Relaxed structures: Cmcm Y3Ge4(001) on Pmc21 AlInN2(010) [wurtzite (10-10)]

4 cells of Y3Ge4(001) on 5 of AlInN2(010), with [100] along [201]; the film is strained by +4.4% and −2.2% in the plane and −0.4% along its normal. The learned potential PET-MAD placed the film on the substrate, for up to three pairs of terminations. DFT then relaxed up to 6 Å on each side of the interface, with the rest of the substrate held and the rest of the film rigid, and the same atoms of each slab alone.

The interface (40 Al, 32 Ge, 40 In, 80 N and 24 Y atoms), relaxed in r2SCAN+rVV10:
216
Lattice="-6.5761 5.3682 0 -3.288 -10.7364 0 0 0 50.4" pbc="T T F"
N -6.577 -7.602 7.383
N -3.288 -7.602 7.383
N -6.577 -2.234 7.383
N -3.288 -2.234 7.383
N -6.577 3.134 7.383
In -6.578 -5.567 7.542
In -3.29 -5.567 7.542
In -6.578 -0.199 7.542
In -3.29 -0.199 7.542
In -6.578 5.17 7.542
Al -4.932 -8.075 8.166
Al -8.22 -2.707 8.166
Al -4.932 -2.707 8.166
Al -1.644 -2.707 8.166
Al -4.932 2.661 8.166
N -8.222 -4.585 8.405
N -4.934 -4.585 8.405
N -1.646 -4.585 8.405
N -4.934 0.783 8.405
N -1.646 0.783 8.405
N -4.933 -7.261 9.931
N -8.221 -1.893 9.931
N -4.933 -1.893 9.931
N -1.645 -1.893 9.931
N -4.933 3.475 9.931
Al -8.22 -5.391 10.146
Al -4.932 -5.391 10.146
Al -8.22 -0.023 10.146
Al -4.932 -0.023 10.146
Al -1.644 -0.023 10.146
N -3.289 -10.227 10.962
In -6.577 -8.043 11.026
In -3.289 -8.043 11.026
N -6.577 -4.859 10.962
N -3.289 -4.859 10.962
In -6.577 -2.675 11.026
In -3.289 -2.675 11.026
N -6.577 0.509 10.962
N -3.289 0.509 10.962
In -6.577 2.694 11.026
N -6.576 -7.554 13.136
N -3.288 -7.554 13.136
In -6.576 -5.372 13.056
In -3.288 -5.372 13.056
N -6.576 -2.185 13.136
N -3.288 -2.185 13.136
In -6.576 -0.004 13.056
In -3.288 -0.004 13.056
N -6.576 3.183 13.136
In -6.576 5.364 13.056
Al -4.932 -8.063 13.999
Al -8.22 -2.695 13.999
Al -4.932 -2.695 13.999
Al -1.644 -2.695 13.999
Al -4.932 2.673 13.999
N -8.22 -4.572 14.152
N -4.932 -4.572 14.152
N -1.644 -4.572 14.152
N -4.932 0.796 14.152
N -1.644 0.796 14.152
N -4.932 -7.256 15.696
N -8.22 -1.888 15.696
N -4.932 -1.888 15.696
N -1.644 -1.888 15.696
N -4.932 3.481 15.696
Al -8.22 -5.379 15.848
Al -4.932 -5.379 15.848
Al -8.22 -0.011 15.848
Al -4.932 -0.011 15.848
Al -1.644 -0.011 15.848
N -3.288 -10.238 16.712
N -6.576 -4.87 16.712
N -3.288 -4.87 16.712
N -6.576 0.499 16.712
N -3.288 0.499 16.712
In -3.288 -8.056 16.791
In -6.576 -2.688 16.791
In -3.288 -2.688 16.791
In -6.576 2.68 16.791
In -3.288 2.68 16.791
In -6.576 -5.372 18.818
In -3.288 -5.372 18.818
In -6.576 -0.004 18.818
In -3.288 -0.004 18.818
In -6.576 5.364 18.818
N -6.576 -7.554 18.898
N -3.288 -7.554 18.898
N -6.576 -2.185 18.898
N -3.288 -2.185 18.898
N -6.576 3.183 18.898
Al -4.932 -8.063 19.762
Al -8.22 -2.695 19.762
Al -4.932 -2.695 19.762
Al -1.644 -2.695 19.762
Al -4.932 2.673 19.762
N -8.22 -4.572 19.914
N -4.932 -4.572 19.914
N -1.644 -4.572 19.914
N -4.932 0.796 19.914
N -1.644 0.796 19.914
N -4.932 -7.256 21.458
N -8.22 -1.888 21.458
N -4.932 -1.888 21.458
N -1.644 -1.888 21.458
N -4.932 3.481 21.458
Al -8.22 -5.379 21.61
Al -4.932 -5.379 21.61
Al -8.22 -0.011 21.61
Al -4.932 -0.011 21.61
Al -1.644 -0.011 21.61
N -3.288 -10.238 22.474
N -6.576 -4.87 22.474
N -3.288 -4.87 22.474
N -6.576 0.499 22.474
N -3.288 0.499 22.474
In -3.288 -8.056 22.553
In -6.576 -2.688 22.553
In -3.288 -2.688 22.553
In -6.576 2.68 22.553
In -3.288 2.68 22.553
In -3.313 -5.399 24.532
In -6.558 -5.387 24.558
N -3.291 -2.176 24.645
In -6.559 -0.009 24.569
In -3.292 -0.002 24.585
In -0.002 -0.009 24.581
N -6.565 -7.564 24.667
N -3.284 -7.567 24.671
N -6.576 -2.186 24.68
N -6.58 3.179 24.663
Al -4.91 -2.689 25.54
Al -1.665 -2.686 25.524
Al -4.934 2.657 25.521
Al -4.92 -8.088 25.55
N -8.19 -4.579 25.637
N -1.681 -4.571 25.583
Al -8.223 -2.705 25.554
N -4.918 -4.578 25.665
N -4.935 0.786 25.688
N -1.645 0.776 25.682
N -4.92 -7.274 27.246
Al -1.692 -5.387 27.215
N -4.877 -1.903 27.234
N -1.664 -1.905 27.235
N -4.934 3.475 27.213
Al -8.158 -5.377 27.305
Al -4.908 -5.398 27.325
N -8.259 -1.908 27.287
Al -4.965 -0.024 27.4
Al -1.634 -0.019 27.388
N -3.236 -10.265 28.194
N -6.677 0.473 28.176
N -6.528 -4.885 28.333
N -3.292 0.489 28.308
In -6.593 -8.012 28.364
N -3.3 -4.917 28.402
In -6.544 -2.667 28.352
In -6.583 2.673 28.355
In -3.248 -2.615 28.533
In -3.348 -7.985 28.596
Y -8.012 0.018 29.967
Y -9.037 -5.246 30.159
Y -5.095 -4.979 30.232
Y -3.286 0.364 30.518
Ge -5.221 -1.932 30.669
Ge -6.701 -7.249 30.93
Ge -6.936 2.662 31.066
Ge -8.128 -2.644 31.546
Ge -1.03 -0.535 32.442
Y -4.439 -8.19 32.608
Ge -2.841 -5.796 32.568
Y -2.901 -2.805 32.561
Ge -5.903 -3.318 32.739
Ge -4.403 2.116 32.743
Y -6.207 -0.121 32.842
Y -7.758 -5.468 33.043
Ge -1.75 -4.683 34.634
Ge -3.413 -10.035 34.719
Ge -6.506 -7.497 34.723
Ge -4.934 -2.032 34.703
Y -4.69 -5.092 34.91
Y -8.044 -2.343 34.891
Y -3.036 0.246 34.863
Y -6.417 3.002 34.885
Ge -4.202 -7.801 36.231
Ge -7.49 -5.116 36.231
Ge -2.558 -2.432 36.231
Ge -5.846 0.252 36.231
Y -2.027 -5.116 37.597
Y -5.315 -2.432 37.597
Y -0.383 0.252 37.597
Y -3.671 2.936 37.597
Ge -5.054 -5.477 37.786
Ge -8.342 -2.792 37.786
Ge -3.41 -0.108 37.786
Ge -6.698 2.576 37.786
Y -3.871 -7.383 39.722
Y -7.159 -4.699 39.722
Y -2.227 -2.015 39.722
Y -5.515 0.669 39.722
Ge -4.02 -4.213 39.815
Ge -7.308 -1.529 39.815
Ge -2.376 1.155 39.815
Ge -5.664 3.839 39.815
Ge -5.067 -5.487 41.746
Ge -8.355 -2.803 41.746
Ge -3.423 -0.119 41.746
Ge -6.711 2.565 41.746
Y -2.007 -5.098 41.956
Y -5.295 -2.414 41.956
Y -0.363 0.27 41.956
Y -3.651 2.954 41.956
Ge -3.84 -7.342 43.022
Ge -7.128 -4.658 43.022
Ge -2.196 -1.974 43.022
Ge -5.484 0.711 43.022

The strained slab of Cmcm Y3Ge4(001) alone (32 Ge and 24 Y atoms), relaxed in r2SCAN+rVV10:
56
Lattice="-6.5761 5.3682 0 -3.288 -10.7364 0 0 0 25.6" pbc="T T F"
Ge -3.362 -10.149 6.625
Ge -6.651 -7.465 6.625
Ge -1.718 -4.781 6.625
Ge -5.007 -2.097 6.625
Y -4.677 -5.047 6.663
Y -7.966 -2.363 6.664
Y -3.033 0.321 6.664
Y -6.321 3.005 6.664
Ge -2.701 -5.977 8.631
Ge -5.99 -3.292 8.631
Ge -1.057 -0.609 8.631
Ge -4.346 2.076 8.631
Y -4.525 -8.206 8.692
Y -7.813 -5.522 8.692
Y -2.881 -2.838 8.692
Y -6.169 -0.154 8.692
Ge -3.313 -10.084 10.679
Ge -6.6 -7.4 10.679
Ge -1.668 -4.715 10.679
Ge -4.957 -2.031 10.679
Y -4.699 -5.062 10.845
Y -7.987 -2.378 10.845
Y -3.055 0.306 10.845
Y -6.343 2.99 10.845
Ge -4.188 -7.805 12.19
Ge -7.476 -5.121 12.19
Ge -2.544 -2.437 12.19
Ge -5.832 0.247 12.19
Y -2.013 -5.121 13.556
Y -5.301 -2.437 13.556
Y -0.369 0.247 13.556
Y -3.657 2.931 13.556
Ge -5.04 -5.481 13.744
Ge -8.328 -2.797 13.744
Ge -3.396 -0.113 13.744
Ge -6.684 2.571 13.744
Y -3.857 -7.388 15.68
Y -7.145 -4.704 15.68
Y -2.213 -2.02 15.68
Y -5.501 0.665 15.68
Ge -4.006 -4.218 15.774
Ge -7.294 -1.534 15.774
Ge -2.362 1.151 15.774
Ge -5.65 3.835 15.774
Ge -5.053 -5.492 17.705
Ge -8.341 -2.808 17.705
Ge -3.409 -0.123 17.705
Ge -6.697 2.561 17.705
Y -1.994 -5.103 17.915
Y -5.282 -2.419 17.915
Y -0.349 0.265 17.915
Y -3.638 2.949 17.915
Ge -3.826 -7.347 18.981
Ge -7.114 -4.663 18.981
Ge -2.182 -1.978 18.981
Ge -5.47 0.706 18.981

The interface (40 Al, 32 Ge, 40 In, 80 N and 24 Y atoms), relaxed in r2SCAN+rVV10:
216
Lattice="-6.5761 5.3682 0 -3.288 -10.7364 0 0 0 50.4" pbc="T T F"
N -6.577 -7.602 7.504
N -3.288 -7.602 7.504
N -6.577 -2.234 7.504
N -3.288 -2.234 7.504
N -6.577 3.134 7.504
In -6.578 -5.567 7.663
In -3.29 -5.567 7.663
In -6.578 -0.199 7.663
In -3.29 -0.199 7.663
In -6.578 5.17 7.663
Al -4.932 -8.075 8.287
Al -8.22 -2.707 8.287
Al -4.932 -2.707 8.287
Al -1.644 -2.707 8.287
Al -4.932 2.661 8.287
N -8.222 -4.585 8.526
N -4.934 -4.585 8.526
N -1.646 -4.585 8.526
N -4.934 0.783 8.526
N -1.646 0.783 8.526
N -4.933 -7.261 10.052
N -8.221 -1.893 10.052
N -4.933 -1.893 10.052
N -1.645 -1.893 10.052
N -4.933 3.475 10.052
Al -8.22 -5.391 10.267
Al -4.932 -5.391 10.267
Al -8.22 -0.023 10.267
Al -4.932 -0.023 10.267
Al -1.644 -0.023 10.267
N -3.289 -10.227 11.082
In -6.577 -8.043 11.146
In -3.289 -8.043 11.146
N -6.577 -4.859 11.082
N -3.289 -4.859 11.082
In -6.577 -2.675 11.146
In -3.289 -2.675 11.146
N -6.577 0.509 11.082
N -3.289 0.509 11.082
In -6.577 2.694 11.146
In -6.576 -5.372 13.177
In -3.288 -5.372 13.177
In -6.576 -0.004 13.177
In -3.288 -0.004 13.177
In -6.576 5.364 13.177
N -6.576 -7.554 13.257
N -3.288 -7.554 13.257
N -6.576 -2.185 13.257
N -3.288 -2.185 13.257
N -6.576 3.183 13.257
Al -4.932 -8.063 14.12
Al -8.22 -2.695 14.12
Al -4.932 -2.695 14.12
Al -1.644 -2.695 14.12
Al -4.932 2.673 14.12
N -8.22 -4.572 14.273
N -4.932 -4.572 14.273
N -1.644 -4.572 14.273
N -4.932 0.796 14.273
N -1.644 0.796 14.273
N -4.932 -7.256 15.816
N -8.22 -1.888 15.816
N -4.932 -1.888 15.816
N -1.644 -1.888 15.816
N -4.932 3.481 15.816
Al -8.22 -5.379 15.969
Al -4.932 -5.379 15.969
Al -8.22 -0.011 15.969
Al -4.932 -0.011 15.969
Al -1.644 -0.011 15.969
N -3.288 -10.238 16.832
N -6.576 -4.87 16.832
N -3.288 -4.87 16.832
N -6.576 0.499 16.832
N -3.288 0.499 16.832
In -3.288 -8.056 16.912
In -6.576 -2.688 16.912
In -3.288 -2.688 16.912
In -6.576 2.68 16.912
In -3.288 2.68 16.912
In -6.576 -5.372 18.939
In -3.288 -5.372 18.939
In -6.576 -0.004 18.939
In -3.288 -0.004 18.939
In -6.576 5.364 18.939
N -6.576 -7.554 19.019
N -3.288 -7.554 19.019
N -6.576 -2.185 19.019
N -3.288 -2.185 19.019
N -6.576 3.183 19.019
Al -4.932 -8.063 19.883
Al -8.22 -2.695 19.883
Al -4.932 -2.695 19.883
Al -1.644 -2.695 19.883
Al -4.932 2.673 19.883
N -8.22 -4.572 20.035
N -4.932 -4.572 20.035
N -1.644 -4.572 20.035
N -4.932 0.796 20.035
N -1.644 0.796 20.035
N -4.932 -7.256 21.579
N -8.22 -1.888 21.579
N -4.932 -1.888 21.579
N -1.644 -1.888 21.579
N -4.932 3.481 21.579
Al -8.22 -5.379 21.731
Al -4.932 -5.379 21.731
Al -8.22 -0.011 21.731
Al -4.932 -0.011 21.731
Al -1.644 -0.011 21.731
N -3.288 -10.238 22.595
N -6.576 -4.87 22.595
N -3.288 -4.87 22.595
N -6.576 0.499 22.595
N -3.288 0.499 22.595
In -3.288 -8.056 22.674
In -6.576 -2.688 22.674
In -3.288 -2.688 22.674
In -6.576 2.68 22.674
In -3.288 2.68 22.674
In -9.845 -5.369 24.722
In -6.556 -5.38 24.713
In -3.289 -5.387 24.683
In -6.546 -0.031 24.666
In -3.276 -0.007 24.705
N -6.547 -7.559 24.784
N -3.269 -7.565 24.795
N -6.556 -2.206 24.782
N -3.273 -2.19 24.773
N -6.555 3.19 24.752
Al -4.905 -2.719 25.644
Al -1.611 -2.693 25.621
Al -4.924 2.673 25.627
Al -4.912 -8.074 25.672
N -1.619 -4.579 25.717
Al -8.198 -2.723 25.652
N -8.188 -4.588 25.821
N -4.904 -4.598 25.826
N -4.939 0.791 25.781
N -1.641 0.791 25.805
N -4.91 -1.899 27.329
N -1.588 -1.891 27.302
N -4.918 3.477 27.299
N -4.9 -7.281 27.403
N -8.176 -1.911 27.355
Al -8.188 -0.02 27.37
Al -8.163 -5.396 27.533
Al -4.855 -5.384 27.545
Al -4.977 -0.011 27.473
Al -1.675 -0.023 27.501
N -3.273 -10.228 28.373
N -3.175 -4.897 28.407
N -3.343 0.447 28.398
N -6.63 0.487 28.443
In -3.235 -7.997 28.536
N -6.505 -4.92 28.47
In -6.517 -2.707 28.476
In -3.239 -2.635 28.472
In -6.533 2.708 28.512
In -3.302 2.655 28.469
Y -1.651 -5.035 30.179
Y -3.495 -10.533 30.5
Y -4.159 0.039 30.51
Y -6.051 -5.284 30.69
Ge -4.653 3.108 30.747
Ge -2.049 -2.083 30.856
Ge -6.258 -2.174 31.033
Ge -3.568 -7.314 31.275
Ge -5.698 -8.568 31.811
Ge -4.087 -3.077 31.947
Ge -6.845 0.198 32.737
Ge -8.406 -5.114 32.787
Y -3.257 -5.414 33.609
Y -1.689 -0.186 33.581
Y -4.909 2.589 33.576
Ge -3.171 -8.47 33.674
Ge -6.205 -5.897 33.802
Ge -1.344 -3.066 33.808
Y -6.591 -2.798 33.754
Ge -4.599 -0.501 33.77
Y -5.153 -7.763 35.778
Y -8.441 -5.079 35.778
Ge -5.293 -4.602 35.776
Y -3.509 -2.395 35.778
Ge -8.581 -1.918 35.776
Y -6.797 0.289 35.778
Ge -3.649 0.766 35.776
Ge -6.937 3.45 35.776
Ge -3.053 -8.539 37.761
Ge -6.341 -5.854 37.761
Ge -1.409 -3.17 37.761
Ge -4.697 -0.486 37.761
Y -3.308 -5.505 37.952
Y -6.596 -2.821 37.952
Y -1.664 -0.137 37.952
Y -4.952 2.547 37.952
Ge -5.526 -8.215 39.394
Ge -8.814 -5.53 39.394
Ge -3.882 -2.846 39.394
Ge -7.17 -0.162 39.394
Y -2.737 -8.158 40.69
Y -6.025 -5.474 40.69
Y -1.093 -2.79 40.69
Y -4.381 -0.106 40.69
Ge -2.999 -5.122 40.872
Ge -6.287 -2.438 40.872
Ge -1.355 0.246 40.872
Ge -4.643 2.93 40.872
Y -5.852 -8.62 42.841
Y -9.14 -5.936 42.841
Y -4.208 -3.252 42.841
Y -7.496 -0.567 42.841
Ge -3.931 -6.27 42.913
Ge -7.219 -3.586 42.913
Ge -2.287 -0.902 42.913
Ge -5.575 1.782 42.913

The strained slab of Cmcm Y3Ge4(001) alone (32 Ge and 24 Y atoms), relaxed in r2SCAN+rVV10:
56
Lattice="-6.5761 5.3682 0 -3.288 -10.7364 0 0 0 25.6" pbc="T T F"
Ge -3.024 -5.43 6.584
Ge -6.312 -2.746 6.584
Ge -1.379 -0.062 6.584
Ge -4.668 2.623 6.584
Y -2.723 -8.416 7.077
Y -6.011 -5.732 7.077
Y -1.079 -3.048 7.077
Y -4.367 -0.364 7.077
Ge -5.685 -8.685 7.827
Ge -8.973 -6.001 7.827
Ge -4.041 -3.317 7.827
Ge -7.329 -0.633 7.827
Y -3.23 -5.685 9.7
Y -6.518 -3 9.7
Y -1.586 -0.316 9.7
Y -4.874 2.368 9.7
Ge -2.96 -8.697 9.957
Ge -6.248 -6.013 9.957
Ge -1.316 -3.329 9.957
Ge -4.604 -0.645 9.957
Y -5.074 -7.932 11.862
Y -8.362 -5.248 11.862
Ge -5.214 -4.77 11.859
Y -3.43 -2.564 11.862
Ge -8.502 -2.086 11.859
Y -6.718 0.12 11.862
Ge -3.57 0.598 11.859
Ge -6.858 3.282 11.859
Ge -2.974 -8.707 13.845
Ge -6.262 -6.023 13.845
Ge -1.33 -3.339 13.845
Ge -4.618 -0.655 13.845
Y -3.228 -5.673 14.036
Y -6.516 -2.989 14.036
Y -1.585 -0.305 14.036
Y -4.872 2.379 14.036
Ge -5.447 -8.383 15.478
Ge -8.735 -5.699 15.478
Ge -3.803 -3.015 15.478
Ge -7.091 -0.331 15.478
Y -2.658 -8.326 16.773
Y -5.946 -5.642 16.773
Y -1.014 -2.958 16.773
Y -4.302 -0.274 16.773
Ge -2.92 -5.291 16.955
Ge -6.208 -2.606 16.955
Ge -1.276 0.078 16.955
Ge -4.564 2.762 16.955
Y -4.129 -3.42 18.925
Y -7.417 -0.736 18.925
Y -2.485 1.948 18.925
Y -5.773 4.632 18.925
Ge -3.852 -6.438 18.996
Ge -7.14 -3.754 18.996
Ge -2.208 -1.07 18.996
Ge -5.496 1.614 18.996

The interface (40 Al, 32 Ge, 40 In, 80 N and 24 Y atoms), relaxed in r2SCAN+rVV10:
216
Lattice="-6.5761 5.3682 0 -3.288 -10.7364 0 0 0 50.4" pbc="T T F"
N -6.577 -7.602 7.538
N -3.288 -7.602 7.538
N -6.577 -2.234 7.538
N -3.288 -2.234 7.538
N -6.577 3.134 7.538
In -6.578 -5.567 7.696
In -3.29 -5.567 7.696
In -6.578 -0.199 7.696
In -3.29 -0.199 7.696
In -6.578 5.17 7.696
Al -4.932 -8.075 8.321
Al -8.22 -2.707 8.321
Al -4.932 -2.707 8.321
Al -1.644 -2.707 8.321
Al -4.932 2.661 8.321
N -8.222 -4.585 8.56
N -4.934 -4.585 8.56
N -1.646 -4.585 8.56
N -4.934 0.783 8.56
N -1.646 0.783 8.56
N -4.933 -7.261 10.086
N -8.221 -1.893 10.086
N -4.933 -1.893 10.086
N -1.645 -1.893 10.086
N -4.933 3.475 10.086
Al -8.22 -5.391 10.301
Al -4.932 -5.391 10.301
Al -8.22 -0.023 10.301
Al -4.932 -0.023 10.301
Al -1.644 -0.023 10.301
N -3.289 -10.227 11.116
N -6.577 -4.859 11.116
N -3.289 -4.859 11.116
N -6.577 0.509 11.116
N -3.289 0.509 11.116
In -6.577 -8.043 11.18
In -3.289 -8.043 11.18
In -6.577 -2.675 11.18
In -3.289 -2.675 11.18
In -6.577 2.694 11.18
In -6.576 -5.372 13.211
In -3.288 -5.372 13.211
In -6.576 -0.004 13.211
In -3.288 -0.004 13.211
In -6.576 5.364 13.211
N -6.576 -7.554 13.29
N -3.288 -7.554 13.29
N -6.576 -2.185 13.29
N -3.288 -2.185 13.29
N -6.576 3.183 13.29
Al -4.932 -8.063 14.154
Al -8.22 -2.695 14.154
Al -4.932 -2.695 14.154
Al -1.644 -2.695 14.154
Al -4.932 2.673 14.154
N -8.22 -4.572 14.307
N -4.932 -4.572 14.307
N -1.644 -4.572 14.307
N -4.932 0.796 14.307
N -1.644 0.796 14.307
N -4.932 -7.256 15.85
N -8.22 -1.888 15.85
N -4.932 -1.888 15.85
N -1.644 -1.888 15.85
N -4.932 3.481 15.85
Al -8.22 -5.379 16.003
Al -4.932 -5.379 16.003
Al -8.22 -0.011 16.003
Al -4.932 -0.011 16.003
Al -1.644 -0.011 16.003
N -3.288 -10.238 16.866
In -3.288 -8.056 16.946
N -6.576 -4.87 16.866
N -3.288 -4.87 16.866
In -6.576 -2.688 16.946
In -3.288 -2.688 16.946
N -6.576 0.499 16.866
N -3.288 0.499 16.866
In -6.576 2.68 16.946
In -3.288 2.68 16.946
In -6.576 -5.372 18.973
In -3.288 -5.372 18.973
In -6.576 -0.004 18.973
In -3.288 -0.004 18.973
In -6.576 5.364 18.973
N -6.576 -7.554 19.053
N -3.288 -7.554 19.053
N -6.576 -2.185 19.053
N -3.288 -2.185 19.053
N -6.576 3.183 19.053
Al -4.932 -8.063 19.916
Al -8.22 -2.695 19.916
Al -4.932 -2.695 19.916
Al -1.644 -2.695 19.916
Al -4.932 2.673 19.916
N -8.22 -4.572 20.069
N -4.932 -4.572 20.069
N -1.644 -4.572 20.069
N -4.932 0.796 20.069
N -1.644 0.796 20.069
N -4.932 -7.256 21.612
N -8.22 -1.888 21.612
N -4.932 -1.888 21.612
N -1.644 -1.888 21.612
N -4.932 3.481 21.612
Al -8.22 -5.379 21.765
Al -4.932 -5.379 21.765
Al -8.22 -0.011 21.765
Al -4.932 -0.011 21.765
Al -1.644 -0.011 21.765
N -3.288 -10.238 22.628
N -6.576 -4.87 22.628
N -3.288 -4.87 22.628
N -6.576 0.499 22.628
N -3.288 0.499 22.628
In -3.288 -8.056 22.708
In -6.576 -2.688 22.708
In -3.288 -2.688 22.708
In -6.576 2.68 22.708
In -3.288 2.68 22.708
In -3.294 -5.361 24.747
In -6.563 -0.007 24.747
In -3.313 -0.022 24.707
In -6.558 5.344 24.689
N -6.596 -7.54 24.803
N -3.287 -7.535 24.815
In -6.565 -5.364 24.75
N -6.575 -2.185 24.818
N -3.274 -2.204 24.821
N -6.572 3.167 24.802
Al -4.951 -8.049 25.652
Al -8.222 -2.688 25.686
Al -4.934 -2.694 25.687
Al -1.616 -2.722 25.677
N -1.64 0.801 25.706
Al -4.937 2.664 25.683
N -8.239 -4.566 25.804
N -4.93 -4.567 25.881
N -1.633 -4.594 25.858
N -4.918 0.789 25.855
N -4.981 -7.248 27.343
N -8.214 -1.904 27.412
N -4.918 -1.874 27.366
N -1.587 -1.909 27.371
Al -1.633 -0.01 27.355
N -4.971 3.49 27.366
Al -8.336 -5.363 27.482
Al -4.923 -5.393 27.583
Al -8.223 -0.02 27.554
Al -4.81 0.004 27.57
N -3.395 -10.246 28.396
N -6.663 -4.846 28.382
In -3.277 -2.688 28.417
N -6.506 0.537 28.436
N -3.134 0.502 28.391
In -3.329 -8.042 28.461
N -3.257 -4.905 28.514
In -6.606 -8.019 28.559
In -6.55 -2.635 28.611
In -6.54 2.767 28.63
Ge -7.304 -5.47 30.069
Ge -6.598 -0.304 30.148
Y -1.665 0.295 30.2
Y -2.918 -5.156 30.767
Ge -4.609 -7.614 30.862
Ge -3.17 -2.173 30.971
Ge -7.328 2.616 31.503
Ge -4.321 -0.023 31.692
Y -4.307 2.904 31.721
Ge -8.9 -2.868 31.805
Y -6.037 -2.499 31.794
Ge -5.654 -5.513 31.919
Ge -6.455 3.787 33.695
Y -4.551 -7.497 33.802
Y -7.928 -4.747 33.848
Y -2.935 -1.988 33.812
Ge -8.105 -1.556 33.796
Y -6.283 0.639 33.817
Ge -3.164 1.078 33.817
Ge -4.717 -4.278 33.861
Ge -5.795 -5.531 35.768
Ge -9.083 -2.846 35.768
Ge -4.151 -0.162 35.768
Ge -7.439 2.522 35.768
Y -2.761 -5.181 35.959
Y -6.049 -2.497 35.959
Y -1.117 0.187 35.959
Y -4.405 2.872 35.959
Ge -4.947 -7.842 37.319
Ge -8.235 -5.158 37.319
Ge -3.303 -2.474 37.319
Ge -6.591 0.211 37.319
Y -5.472 -5.134 38.682
Y -8.761 -2.45 38.682
Y -3.828 0.234 38.682
Y -7.116 2.918 38.682
Ge -2.445 -4.781 38.849
Ge -5.733 -2.097 38.849
Ge -0.801 0.588 38.849
Ge -4.089 3.272 38.849
Y -5.292 -8.27 40.845
Y -8.579 -5.586 40.845
Y -3.648 -2.901 40.845
Y -6.936 -0.217 40.845
Ge -3.471 -6.043 40.882
Ge -6.759 -3.359 40.882
Ge -1.827 -0.675 40.882
Ge -5.115 2.009 40.882
Y -5.443 -5.102 42.875
Ge -2.479 -4.818 42.895
Y -8.731 -2.418 42.875
Ge -5.767 -2.134 42.895
Y -3.799 0.266 42.875
Ge -0.835 0.55 42.895
Y -7.087 2.95 42.875
Ge -4.123 3.234 42.895

The strained slab of Cmcm Y3Ge4(001) alone (32 Ge and 24 Y atoms), relaxed in r2SCAN+rVV10:
56
Lattice="-6.5761 5.3682 0 -3.288 -10.7364 0 0 0 25.6" pbc="T T F"
Ge -4.601 -7.434 6.64
Ge -7.888 -4.753 6.641
Ge -2.957 -2.067 6.64
Ge -6.245 0.615 6.642
Y -2.724 -5.153 7.705
Y -6.013 -2.468 7.706
Y -1.08 0.216 7.705
Y -4.37 2.9 7.705
Ge -5.771 -5.519 7.885
Ge -9.058 -2.833 7.882
Ge -4.127 -0.15 7.884
Ge -7.413 2.536 7.881
Ge -4.755 -4.303 9.817
Ge -8.044 -1.619 9.817
Ge -3.111 1.066 9.817
Ge -6.4 3.749 9.817
Y -4.598 -7.451 9.957
Y -7.886 -4.767 9.958
Y -2.954 -2.083 9.957
Y -6.242 0.601 9.958
Ge -5.779 -5.541 11.855
Ge -9.067 -2.857 11.855
Ge -4.135 -0.173 11.855
Ge -7.423 2.511 11.855
Y -2.745 -5.191 12.046
Y -6.033 -2.507 12.046
Y -1.101 0.177 12.046
Y -4.389 2.861 12.046
Ge -4.931 -7.852 13.406
Ge -8.219 -5.168 13.406
Ge -3.287 -2.484 13.406
Ge -6.575 0.2 13.406
Y -5.457 -5.145 14.768
Y -8.745 -2.461 14.768
Y -3.813 0.223 14.768
Y -7.101 2.907 14.768
Ge -2.43 -4.791 14.935
Ge -5.718 -2.107 14.935
Ge -0.786 0.577 14.935
Ge -4.074 3.261 14.935
Y -5.276 -8.28 16.931
Y -8.564 -5.596 16.931
Y -3.632 -2.912 16.931
Y -6.92 -0.228 16.931
Ge -3.455 -6.054 16.968
Ge -6.743 -3.37 16.968
Ge -1.811 -0.685 16.968
Ge -5.099 1.999 16.968
Y -5.428 -5.112 18.962
Ge -2.464 -4.829 18.982
Y -8.716 -2.428 18.962
Ge -5.752 -2.145 18.982
Y -3.784 0.256 18.962
Ge -0.82 0.539 18.982
Y -7.072 2.94 18.962
Ge -4.108 3.223 18.982
